Relaxed structures: amorphous SiO2/HfO2 with an oxide layer of 75% U and 25% Nd

Each slab has the added oxide between SiO2 below and HfO2 above. Learned potentials melted, quenched and relaxed it. DFT then relaxed only its middle, for up to 12 steps.

A slab (Hf24Nd2O117Si24U6), relaxed in r2SCAN:
173
Lattice="10.5 0 0 0 10.5 0 0 0 30" pbc="T T F"
O 1.272 0.677 5.141
O 3.287 2.171 5.108
O 3.533 9.895 5.052
O 3.229 7.18 5.401
O 9.991 2.781 5.495
O 2.45 4.68 5.618
Si 2.821 0.724 5.655
O 9.232 0.253 5.844
O 5.011 3.895 5.795
Si 0.002 1.269 5.902
O 7.404 2.807 5.951
Si 3.462 3.5 6.014
Si 3.416 8.642 6.082
Si 2.376 6.126 6.313
Si 8.826 3.444 6.423
O 8.62 5.064 6.521
O 0.836 6.633 6.475
Si 6.089 3.212 6.799
O 1.993 8.897 6.878
O 4.726 8.61 7.016
O 7.237 9.408 6.969
Si 8.752 9.887 7.143
O 6.768 6.92 7.215
O 3.221 0.674 7.261
O 9.786 8.64 7.316
Si 0.744 7.982 7.405
O 0.48 1.343 7.461
O 5.498 1.942 7.621
O 3.233 3.182 7.614
Si 7.53 5.58 7.637
Si 6.188 8.374 7.633
O 3.021 6.167 7.827
O 6.457 4.384 7.85
O 9.069 2.975 7.965
Si 3.953 1.817 8.163
O 8.807 0.345 8.463
Si 9.789 1.639 8.522
O 1.182 7.665 8.933
O 8.248 5.741 9.096
O 6.051 8.63 9.213
Si 2.522 6.786 9.259
O 3.768 1.58 9.699
O 3.726 7.609 9.972
O 10.275 1.677 10.058
O 1.976 5.668 10.293
Si 4.991 8.528 10.438
Si 8.412 5.011 10.534
O 7.703 3.565 10.633
O 9.993 4.835 10.887
O 6.006 1.577 11.039
O 4.457 9.945 10.977
Si 4.463 1.072 11.077
Si 0.761 5.724 11.369
Si 9.973 1.043 11.542
O 0.172 7.249 11.5
O 5.859 7.853 11.62
O 10.058 9.886 11.556
Si 7.215 2.421 11.673
O 7.694 5.928 11.656
O 8.446 1.419 11.971
O 3.622 1.735 12.249
Si 9.968 8.454 12.286
Si 7.069 7.183 12.425
O 0.5 1.635 12.595
O 8.373 8.184 12.66
O 1.399 5.228 12.774
O 6.71 3.159 13.055
Nd 2.15 2.732 13.485
O 6.371 6.692 13.805
O 0.209 8.452 13.771
O 5.505 1.087 14.108
O 4.145 9.108 14.097
Si 5.857 2.634 14.325
O 4.425 3.458 14.688
Nd 1.528 6.49 14.697
O 3.788 6.39 14.789
O 7.426 9.753 14.804
O 0.525 4.218 15.035
Si 5.335 6.644 15.056
O 2.47 0.793 15.231
U 9.185 9.292 15.248
O 8.787 7.324 15.392
U 4.97 10.018 15.397
O 9.999 0.615 15.552
O 6.554 2.893 15.789
O 5.749 7.943 16.016
O 6.078 5.594 16.15
O 0.634 9.117 16.473
Hf 5.011 3.773 16.607
U 1.302 0.472 16.734
O 5.789 0.219 16.802
U 10.363 4.128 16.894
Hf 7.474 7.058 16.908
O 1.26 2.367 17.023
O 0.964 5.692 17
O 9.138 2.692 17.349
O 8.363 8.943 17.333
O 3.279 9.463 17.297
O 3.919 2.336 17.416
O 3.726 5.479 17.362
O 8.744 5.591 17.481
O 10.149 0.409 19.012
O 2.245 0.565 19.031
O 7.328 7.216 18.979
O 4.938 4.009 19.105
O 4.747 7.51 19.116
O 2.204 7.57 19.072
O 7.613 0.583 19.174
O 2.31 3.936 19.153
O 10.171 4.09 19.208
U 3.416 5.717 19.192
U 3.509 9.291 19.227
O 4.8 0.484 19.303
Hf 3.586 2.251 19.347
O 7.616 3.968 19.281
O 9.898 7.518 19.335
Hf 8.748 9.315 19.283
Hf 8.726 2.256 19.394
Hf 8.738 5.723 19.563
Hf 0.869 0.522 20.684
Hf 6.241 0.51 20.713
Hf 6.2 3.966 20.736
Hf 6.128 7.446 20.685
Hf 0.829 7.553 20.703
O 7.276 9.161 20.744
Hf 0.96 3.952 20.755
O 2.058 5.778 20.833
O 2.048 2.21 20.916
O 2.049 9.298 20.854
O 7.315 2.231 21.004
O 7.289 5.772 21.05
O 10.007 2.229 21.073
O 4.789 2.303 21.114
O 4.727 5.749 21.082
O 4.738 9.18 21.113
O 10.019 9.326 21.142
O 10.067 5.726 21.197
O 0.652 0.494 22.826
O 5.9 0.504 22.812
O 0.654 3.996 22.829
O 5.901 4.001 22.812
O 0.653 7.498 22.829
O 5.902 7.503 22.808
O 3.373 0.498 23.007
O 8.626 0.507 23.019
O 3.376 4.001 23.01
O 8.627 4.004 23.017
O 3.373 7.501 23.006
O 8.63 7.506 23.018
Hf 4.493 2.251 23.293
Hf 9.744 2.254 23.313
Hf 4.492 5.753 23.293
Hf 9.745 5.754 23.313
Hf 4.492 9.251 23.291
Hf 9.744 9.257 23.311
Hf 1.911 0.497 24.406
Hf 7.152 0.506 24.401
Hf 1.913 3.998 24.408
Hf 7.154 4.005 24.4
Hf 1.912 7.499 24.408
Hf 7.154 7.506 24.397
O 0.621 2.248 24.782
O 3.063 2.247 24.825
O 5.863 2.257 24.769
O 8.304 2.257 24.835
O 0.616 5.746 24.786
O 3.059 5.752 24.825
O 5.861 5.758 24.767
O 8.301 5.756 24.83
O 3.061 9.246 24.825
O 0.617 9.254 24.785
O 5.861 9.255 24.765
O 8.301 9.257 24.831

A slab (Hf24Nd2O117Si24U6), relaxed in r2SCAN:
173
Lattice="10.5 0 0 0 10.5 0 0 0 30" pbc="T T F"
O 6.418 1.572 5.114
O 6.151 4.342 5.14
O 4.098 6.416 5.115
O 1.29 6.825 5.16
O 8.534 3.008 5.287
O 9.166 7.465 5.26
O 7.341 9.453 5.421
O 0.769 2.7 5.686
Si 6.956 3.012 5.684
O 10.021 4.987 5.749
Si 5.498 5.743 5.747
O 6.619 6.899 5.691
O 4.811 10.078 5.679
Si 6.309 0.128 5.873
Si 10.364 6.546 5.89
Si 2.75 7.057 5.854
Si 7.791 7.989 5.974
O 2.642 0.963 6.144
Si 9.867 3.431 6.095
O 2.774 8.665 6.085
Si 3.431 10.082 6.508
Si 2.055 2.389 6.642
O 3.116 3.634 6.663
O 2.64 6.227 7.248
O 6.863 2.955 7.317
O 5.06 5.32 7.254
O 6.517 0.387 7.459
O 10.346 6.828 7.501
Si 3.524 4.917 7.607
O 8.091 8.083 7.582
O 9.66 3.035 7.669
O 3.594 10.123 8.114
O 1.585 2.335 8.201
Si 6.589 1.735 8.344
Si 9.029 7.041 8.421
O 8.13 5.674 8.595
O 3.544 4.437 9.107
O 7.959 1.654 9.232
Si 9.185 2.713 9.16
O 5.26 1.819 9.273
O 4.586 8.059 9.383
Si 3.483 9.24 9.482
O 9.772 7.817 9.656
Si 1.516 2.609 9.79
O 5.952 5.807 9.794
O 1.958 8.688 9.771
O 10.444 2.156 10.077
O 8.716 3.945 10.107
Si 7.456 5.152 10.125
O 2.781 1.839 10.413
Si 4.324 1.324 10.538
O 1.542 4.135 10.46
Si 5.025 6.931 10.459
Si 0.618 8.092 10.531
Si 3.031 4.843 10.578
O 4.092 10.227 10.632
O 3.537 6.352 10.872
O 6.652 3.96 11.272
O 8.079 6.163 11.266
O 0.927 6.704 11.344
O 3.857 4.02 11.669
O 5.858 7.52 11.742
O 0.171 9.189 11.652
O 5.1 1.885 11.866
Si 5.335 3.501 12.076
Si 7.339 7.13 12.338
Nd 9.311 3.175 12.383
O 0.769 1.966 12.644
O 8.276 8.432 12.58
Si 0.685 6.224 12.904
Si 9.812 8.796 12.985
O 10.199 4.978 13.081
O 2.127 5.801 13.544
O 5.33 4.134 13.59
O 7.188 6.322 13.742
O 0.052 7.519 13.67
O 9.878 10.072 13.963
O 7.665 3.518 14.057
O 2.733 2.983 14.312
U 0.999 1.307 14.43
O 7.074 0.455 14.667
O 9.742 2.095 14.718
U 3.409 4.651 14.761
U 6.94 4.774 15.149
O 2.131 0.012 15.162
O 4.059 6.287 15.55
U 8.441 0.014 15.721
O 8.102 8.442 15.713
O 5.048 3.858 16.135
O 1.327 2.073 16.538
O 2.182 4.777 16.492
O 6.744 6.12 16.467
O 2.831 8.486 16.604
O 10.113 10.299 16.722
O 7.722 3.43 16.8
O 5.159 1.197 16.96
Hf 7.055 8.102 17.352
O 7.229 10.034 17.439
U 2.983 6.91 17.543
Nd 1.734 10.444 17.513
U 5.461 2.649 17.924
Hf 1.595 3.412 17.947
O 1.013 7.13 17.92
O 5.161 7.839 18.317
Hf 8.836 3.453 18.401
O 0.049 4.681 18.358
O 3.059 2.053 18.593
O 10.38 2.064 18.672
O 3.002 5.23 18.814
O 8.394 7.757 18.782
O 5.706 4.189 18.881
O 7.616 2.027 19.087
O 2.885 8.594 19.249
O 8.32 5.15 19.309
Hf 10.069 6.526 19.325
O 5.18 1.529 19.937
O 10.414 8.576 20.062
Hf 4.956 8.443 20.253
O 1.509 0.282 20.431
O 1.516 3.182 20.418
O 6.579 9.748 20.48
Hf 3.279 1.606 20.578
Hf 0.003 1.719 20.611
O 1.135 6.446 20.674
Hf 8.293 8.678 20.652
Hf 2.599 5.035 20.786
O 6.374 7.096 20.784
Hf 1.75 8.626 20.83
Hf 6.984 1.558 20.872
Hf 7.168 5.249 20.904
O 9.063 0.121 21.181
O 9.247 3.123 21.209
O 8.943 6.75 21.235
O 3.701 6.935 21.205
O 3.877 10.116 21.233
O 6.56 3.422 21.316
O 3.836 3.454 21.294
O 2.594 1.602 22.859
O 7.844 1.602 22.861
O 2.594 5.104 22.859
O 7.844 5.103 22.861
O 2.595 8.602 22.858
O 7.845 8.6 22.86
O 5.123 1.601 23.057
O 10.372 1.599 23.061
O 5.123 5.1 23.056
O 10.372 5.099 23.059
O 5.123 8.601 23.055
O 10.373 8.599 23.058
Hf 9.26 3.348 23.347
Hf 4.011 3.352 23.342
Hf 9.26 6.848 23.346
Hf 4.01 6.851 23.341
Hf 9.262 10.347 23.346
Hf 4.012 10.352 23.343
Hf 1.348 1.598 24.446
Hf 6.597 1.6 24.446
Hf 1.348 5.098 24.446
Hf 6.597 5.1 24.446
Hf 1.349 8.597 24.445
Hf 6.596 8.6 24.445
O 2.643 3.35 24.814
O 7.893 3.352 24.82
O 2.644 6.851 24.817
O 7.893 6.851 24.82
O 7.894 10.349 24.819
O 2.645 10.35 24.815
O 0.202 3.349 24.874
O 5.452 3.352 24.869
O 0.204 6.848 24.871
O 5.452 6.851 24.868
O 0.203 10.347 24.871
O 5.452 10.351 24.868

A slab (Hf24Nd2O117Si24U6), relaxed in r2SCAN:
173
Lattice="10.5 0 0 0 10.5 0 0 0 30" pbc="T T F"
O 2.559 4.74 5.1
O 4.433 6.752 5.114
O 5.259 4.156 5.17
O 10.474 4.151 5.437
Si 4.066 5.213 5.548
O 2.59 8.597 5.547
O 5.133 9.379 5.61
O 5.955 1.586 5.655
O 7.864 3.404 5.848
O 10.284 9.016 5.825
Si 6.244 3.152 6.034
Si 4.122 8.143 5.953
Si 1.242 4.993 6.052
O 0.971 6.608 6.083
O 7.634 10.082 6.111
Si 6.064 0.06 6.268
Si 1.165 8.214 6.254
Si 9.262 3.897 6.512
Si 8.955 9.348 6.75
O 3.843 5.244 7.147
O 9.126 5.378 7.154
O 8.441 7.936 7.324
O 5.896 3.523 7.58
O 1.379 4.453 7.603
O 4.256 7.725 7.551
O 9.848 2.943 7.726
O 5.434 0.229 7.768
O 1.408 8.662 7.787
O 6.817 6.023 7.928
Si 8.358 6.497 8.004
O 9.446 10.3 7.964
Si 3.867 6.323 8.341
Si 6.134 4.733 8.641
Si 0.545 3.571 8.701
Si 2.302 8.493 9.148
O 2.648 6.878 9.232
Si 5.14 10.067 9.214
O 4.849 5.487 9.327
O 3.597 9.463 9.291
O 9.161 6.918 9.361
O 1.289 2.434 9.549
O 6.423 9.165 9.534
O 10.253 4.532 9.708
Nd 8.581 9.528 9.926
O 6.913 4.111 9.962
O 5.099 0.831 10.26
Si 9.79 5.858 10.446
O 1.372 8.777 10.463
Si 1.393 2.075 11.13
O 0.568 6.403 11.204
O 8.482 5.645 11.341
O 2.891 1.699 11.44
Si 7.625 4.262 11.426
O 0.386 0.852 11.583
Si 4.324 0.986 11.658
O 8.741 3.066 11.651
Si 0.682 7.943 11.684
O 9.689 8.51 11.845
O 0.886 3.35 12.014
O 7.008 8.455 11.999
O 4.035 9.951 12.214
O 8.525 0.221 12.499
Si 9.933 3.368 12.743
O 5.114 1.816 12.764
O 6.897 4.451 12.863
Si 10.048 0.583 12.965
O 1.564 7.816 13.033
O 9.607 4.712 13.529
U 7.784 8.946 13.528
Si 4.327 9.54 13.736
O 10.031 2.052 13.779
O 0.136 9.999 13.987
O 6.755 6.89 14.139
O 3.916 8.01 14.084
O 5.852 9.867 14.185
Si 2.431 7.413 14.312
U 7.787 5.407 14.61
O 3.403 0.061 14.684
O 9.227 7.373 14.654
O 2.414 5.878 14.798
Nd 5.257 1.858 14.92
O 7.684 2.054 14.952
O 8.412 9.782 15.192
O 5.966 4.062 15.406
O 3.057 3.277 15.625
O 1.769 8.286 15.586
Hf 10.195 8.793 15.6
O 8.897 4.284 15.795
U 8.947 2.208 16.259
U 2.116 4.583 16.469
O 0.848 0.04 16.57
O 4.636 9.327 16.686
U 2.723 10.067 16.666
O 6.606 0.814 16.929
O 0.738 5.782 16.928
O 7.089 5.972 16.885
O 0.128 2.703 17.045
O 3.691 1.238 17.142
Hf 5.946 4.424 17.3
O 3.93 5.26 17.294
Si 6.018 9.876 17.399
O 7.228 8.833 17.53
O 7.616 3.135 17.636
O 10.059 8.164 17.594
O 9.06 1.083 18.462
O 2.251 7.962 18.628
Hf 7.145 7.182 18.668
O 5.399 2.81 18.842
O 5.249 7.957 18.792
O 5.467 0.02 18.885
O 2.187 0.109 18.85
O 2.122 2.7 18.94
U 0.397 6.931 18.934
O 2.045 5.41 19.034
Hf 7.161 1.494 19.093
O 5.717 5.52 19.125
O 8.986 5.992 19.088
Hf 0.42 1.454 19.178
Hf 3.785 1.574 19.32
Hf 3.833 6.679 19.291
O 0.018 3.121 20.235
O 7.483 3.093 20.334
O 0.438 8.203 20.426
O 7.24 8.169 20.384
Hf 1.992 4.077 20.544
Hf 5.63 4.125 20.609
Hf 8.965 4.512 20.587
Hf 5.659 9.268 20.588
Hf 2.12 9.4 20.552
O 6.95 0.466 20.847
O 3.8 3.007 20.793
O 3.751 8.177 20.768
O 3.764 0.295 20.934
O 0.625 0.459 20.86
O 0.334 5.543 20.941
O 3.808 5.488 20.942
O 7.248 5.46 21.093
O 2.041 4.402 22.64
O 5.543 4.402 22.64
O 9.044 4.401 22.639
O 2.043 9.65 22.642
O 5.541 9.651 22.642
O 9.044 9.651 22.642
O 2.043 1.676 22.834
O 5.543 1.677 22.836
O 9.04 1.677 22.834
O 2.042 6.928 22.832
O 5.542 6.928 22.835
O 9.042 6.927 22.834
Hf 0.291 0.562 23.123
Hf 3.792 0.561 23.125
Hf 7.291 0.562 23.125
Hf 0.291 5.812 23.122
Hf 3.791 5.813 23.122
Hf 7.291 5.813 23.123
Hf 2.043 3.148 24.223
Hf 5.543 3.148 24.223
Hf 9.042 3.148 24.223
Hf 2.042 8.398 24.224
Hf 5.543 8.398 24.225
Hf 9.043 8.398 24.225
O 0.291 2.001 24.646
O 3.792 2.001 24.649
O 0.291 4.442 24.596
O 3.791 4.442 24.596
O 7.294 4.441 24.596
O 0.292 7.25 24.648
O 3.791 7.25 24.648
O 0.293 9.692 24.599
O 3.792 9.692 24.6
O 7.292 9.691 24.599
O 7.291 2 24.652
O 7.293 7.249 24.65

A slab (Hf24Nd2O117Si24U6), relaxed in r2SCAN:
173
Lattice="10.5 0 0 0 10.5 0 0 0 30" pbc="T T F"
O 8.712 0.802 5.11
O 0.924 1.578 5.225
O 3.571 0.845 5.277
O 3.072 6.178 5.266
O 9.361 3.34 5.352
O 2.744 3.464 5.366
O 6.132 10.405 5.508
O 8.337 8.736 5.552
Si 9.87 1.815 5.69
O 0.664 5.128 5.673
O 4.128 8.732 5.736
Si 2.43 1.911 5.794
O 8.807 6.131 5.762
Si 2.249 4.91 5.914
Si 7.721 10.218 5.854
Si 4.583 10.281 6.035
Si 9.651 4.77 6.096
Si 3.612 7.319 6.322
Si 8.448 7.494 6.592
O 4.711 6.505 7.2
O 9.931 1.533 7.293
O 7.008 7.413 7.286
O 2.352 7.602 7.332
O 2.51 1.845 7.421
O 2.392 4.998 7.539
O 7.852 10.403 7.466
O 4.439 0.126 7.638
O 9.295 4.494 7.668
O 9.434 7.773 7.87
O 7.606 2.42 7.962
Si 8.604 1.15 8.147
O 6.715 4.896 8.05
Si 6.062 6.389 8.061
Si 3.667 1.329 8.44
Si 7.96 3.932 8.421
Si 2.115 6.365 8.371
O 4.771 2.489 8.816
O 0.667 6.248 8.993
Si 9.973 7.253 9.278
O 3.122 6.428 9.604
O 5.736 6.905 9.559
O 8.995 0.797 9.679
O 2.907 0.731 9.758
O 8.091 4.017 10.049
O 8.94 6.419 10.165
O 0 8.501 10.166
Si 4.584 3.138 10.357
Si 4.501 6.244 10.4
O 4.966 4.7 10.514
O 2.952 3.142 10.616
O 0.656 1.885 10.783
Si 2.286 1.705 10.928
Si 9.782 1.103 11.042
Si 8.481 5.196 11.114
O 5.35 2.191 11.382
Si 0.283 8.725 11.736
O 4.236 7.031 11.763
O 10.217 10.28 11.96
O 8.734 1.856 12.073
O 9.527 4.401 12.123
O 7.472 5.972 12.134
O 1.806 8.417 12.108
O 2.652 1.168 12.396
O 9.735 7.84 12.659
Si 3.299 7.968 12.722
O 7.545 9.606 12.861
Nd 5.272 0.623 12.951
Si 8.991 3.202 13.094
O 4.143 9.246 13.096
O 2.751 3.991 13.548
U 7.919 7.515 13.561
O 7.682 3.68 13.876
O 2.974 6.957 13.967
U 8.808 0.255 14.147
O 9.991 2.369 14.092
Nd 1.816 1.937 14.34
O 6.337 7.313 14.385
O 7.187 1.122 14.521
O 0.326 10.311 14.738
O 4.257 1.345 14.908
O 5.319 4.743 14.948
U 3.018 5.17 14.993
O 0.854 5.2 15.06
O 8.764 6.087 15.119
O 8.469 9.088 15.088
O 0.238 7.738 15.321
Si 10.304 6.226 15.743
U 6.961 4.446 15.817
O 2.376 9.04 15.913
Si 0.761 9.155 15.881
O 2.95 3.401 16.115
O 2.243 1.017 16.56
O 8.388 3.746 16.618
O 3.345 6.281 16.646
U 3.962 1.603 16.876
O 5.602 2.529 17.232
O 6.3 5.861 17.245
Hf 3.488 8.168 17.228
O 10.446 6.079 17.332
O 0.165 9.597 17.29
O 4.906 9.699 17.342
O 2.209 8.32 18.705
O 7.198 8.082 18.933
O 7.032 0.851 19.072
O 1.806 0.958 19.136
O 1.744 4.223 19.093
O 4.644 7.729 19.07
O 9.795 0.939 19.205
O 4.476 0.98 19.151
O 7.037 4.204 19.162
O 4.534 4.315 19.19
Hf 0.39 5.873 19.232
Hf 5.88 5.918 19.195
U 5.92 9.606 19.219
O 9.738 4.197 19.256
Hf 0.542 9.695 19.267
O 10.067 7.835 19.378
Hf 5.84 2.634 19.544
Hf 0.587 2.585 19.611
Hf 3.133 4.421 20.636
O 1.99 6.241 20.552
Hf 8.532 7.842 20.645
Hf 3.167 7.864 20.632
Hf 3.088 0.854 20.712
Hf 8.453 0.864 20.69
Hf 8.369 4.341 20.703
O 7.284 6.173 20.668
O 1.989 9.571 20.881
O 7.205 9.599 20.869
O 7.258 2.54 20.996
O 2.002 2.618 21.048
O 4.548 9.603 21.002
O 4.529 2.601 21.134
O 9.749 6.029 21.104
O 4.488 6.111 21.096
O 9.736 9.663 21.098
O 9.778 2.566 21.193
O 3.364 0.856 22.797
O 8.617 0.85 22.795
O 3.365 4.344 22.788
O 8.62 4.362 22.787
O 3.371 7.833 22.794
O 8.623 7.861 22.786
O 0.643 0.852 23.002
O 5.889 0.854 22.991
O 0.642 4.355 22.989
O 5.894 4.353 22.975
O 5.896 7.849 22.977
O 0.65 7.856 22.986
Hf 4.773 2.604 23.278
Hf 10.03 2.605 23.28
Hf 4.774 6.099 23.272
Hf 10.03 6.107 23.273
Hf 4.782 9.598 23.275
Hf 10.03 9.602 23.285
Hf 2.115 0.851 24.385
Hf 7.361 0.854 24.376
Hf 2.114 4.351 24.377
Hf 7.358 4.357 24.368
Hf 2.113 7.847 24.379
Hf 7.364 7.852 24.368
O 8.65 2.611 24.742
O 3.403 6.09 24.748
O 8.65 6.111 24.739
O 3.405 9.594 24.742
O 0.963 2.605 24.81
O 3.404 2.604 24.754
O 6.211 2.61 24.801
O 0.961 6.105 24.806
O 6.209 6.104 24.797
O 0.965 9.597 24.815
O 6.215 9.6 24.799
O 8.653 9.603 24.751

A slab (Hf24Nd2O117Si24U6), relaxed in r2SCAN:
173
Lattice="10.5 0 0 0 10.5 0 0 0 30" pbc="T T F"
O 4.519 5.859 5.128
O 4.384 8.617 5.23
O 6.736 7.377 5.267
O 4.951 3.143 5.463
O 8.844 5.83 5.605
O 5.227 0.574 5.665
Si 5.155 7.275 5.651
O 8.979 3.137 5.804
O 2.621 10.382 5.917
O 0.638 4.596 6.062
Si 4.517 4.554 6.119
Si 4.161 9.939 6.136
Si 8.043 7.101 6.202
O 8.569 0.456 6.311
Si 9.541 4.578 6.321
O 9.036 8.365 6.264
O 1.422 2.11 6.372
Si 5.426 1.963 6.48
Si 8.461 1.982 6.826
O 3.075 4.313 6.812
Si 1.624 3.633 6.926
Si 1.598 0.597 6.953
O 6.899 2.22 7.045
Si 9.264 9.726 7.1
O 0.322 10.137 7.145
O 5.689 4.797 7.226
O 5.017 7.252 7.277
O 7.51 6.721 7.699
O 4.508 1.939 7.834
O 4.37 9.854 7.776
O 9.303 4.631 7.954
Si 6.006 6.187 7.998
O 9.339 2.092 8.207
O 2.257 0.732 8.431
O 1.1 3.578 8.479
Si 3.866 0.668 8.617
O 8.564 9.489 8.568
Si 10.008 3.449 8.839
O 5.691 6.144 9.59
O 6.54 1.846 9.917
Si 9.027 9.526 10.107
O 4.203 0.619 10.193
O 10.276 0.071 10.344
O 9.846 3.413 10.432
O 9.57 8.058 10.547
O 7.767 10.033 10.949
O 3.504 5.906 11.123
Si 5.107 6.164 11.112
O 2.167 9.51 11.143
Si 3.188 0.254 11.421
Si 0.884 0.021 11.494
U 6.535 1.169 11.557
O 1.936 1.3 11.664
O 9.473 5.643 11.669
Si 10.256 4.21 11.788
O 1.364 4.47 11.76
Si 10.06 7.134 11.779
O 1.18 7.04 11.853
O 5.339 7.61 11.855
O 7.521 2.933 12.047
O 5.849 5.036 11.985
Si 2.221 5.805 12.109
O 4.251 0.061 12.595
Si 6.465 3.862 12.905
O 0.208 10.2 12.913
O 5.354 2.676 13.147
O 9.506 7.833 13.139
O 6.609 0.032 13.155
O 9.897 3.534 13.208
Hf 5.383 8.887 13.312
O 2.694 5.815 13.672
Si 10.118 9.107 13.938
O 7.227 4.494 14.155
O 6.668 8.274 14.726
O 3.884 9.059 14.655
O 8.907 9.773 14.763
Nd 4.433 1.437 15
O 0.72 8.555 14.971
O 8.161 2.159 15.079
O 2.932 3.307 15.053
U 9.067 3.796 15.159
O 0.074 5.119 15.534
Si 7.533 9.444 15.548
U 2.655 5.057 15.67
O 6.581 0.193 15.818
O 2.084 0.504 15.878
O 4.76 5.529 15.937
O 0.241 2.514 16.222
O 8.08 6.025 16.16
O 2.131 6.876 16.345
U 2.598 9.042 16.274
O 5.389 2.523 16.557
U 6.357 6.688 16.669
Nd 10.11 7.168 16.753
O 5.007 7.893 16.919
O 7.971 8.619 16.901
Hf 7.092 1.799 17.08
O 8.297 3.602 17.109
O 3.973 10.182 17.259
O 9.113 0.607 17.397
U 0.555 1.088 17.428
O 1.079 9.318 17.462
O 2.286 4.575 17.652
O 6.564 0.265 18.601
O 6.81 5.68 18.582
O 1.977 2.079 18.674
O 9.977 5.337 18.763
O 3.334 7.888 18.797
O 9.621 7.937 18.832
O 6.771 2.804 18.925
O 9.997 2.729 18.98
Hf 8.181 4.248 19.14
O 6.476 8.252 19.076
Hf 4.7 9.423 19.056
Hf 8.19 9.449 19.116
Hf 1.098 4.134 19.183
O 10.418 10.401 19.438
O 2.664 10.227 19.583
Si 1.26 9.874 20.249
O 1.389 5.839 20.331
O 4.768 0.458 20.42
Hf 9.915 6.823 20.437
O 8.187 0.492 20.549
Hf 6.395 1.653 20.471
O 4.748 5.758 20.463
Hf 6.444 6.789 20.48
Hf 3.187 6.897 20.474
Hf 3.032 1.641 20.574
Hf 9.871 1.602 20.669
O 8.238 5.717 20.68
O 8.304 8.319 20.93
O 1.14 8.396 20.886
O 4.655 2.857 20.972
O 1.327 3.12 20.96
O 8.308 3.055 20.978
O 4.724 8.317 20.977
O 1.214 0.591 21.328
O 2.992 1.902 22.641
O 6.485 1.9 22.643
O 9.979 1.899 22.643
O 2.989 7.158 22.617
O 6.482 7.153 22.621
O 9.981 7.154 22.617
O 2.989 4.428 22.826
O 6.484 4.426 22.837
O 9.985 4.425 22.832
O 2.991 9.685 22.815
O 6.494 9.683 22.818
O 9.989 9.683 22.816
Hf 1.237 3.314 23.124
Hf 4.736 3.31 23.129
Hf 8.234 3.312 23.13
Hf 1.24 8.568 23.095
Hf 4.741 8.566 23.096
Hf 8.239 8.565 23.099
Hf 2.992 0.644 24.219
Hf 6.492 0.644 24.222
Hf 9.989 0.644 24.221
Hf 2.988 5.906 24.205
Hf 6.485 5.906 24.213
Hf 9.986 5.906 24.208
O 1.239 1.939 24.594
O 4.738 1.938 24.603
O 8.234 1.94 24.604
O 1.239 4.758 24.642
O 4.733 4.756 24.649
O 8.237 4.759 24.647
O 1.236 7.198 24.567
O 4.734 7.198 24.574
O 8.234 7.198 24.575
O 1.241 9.996 24.633
O 4.742 9.994 24.633
O 8.243 9.995 24.638
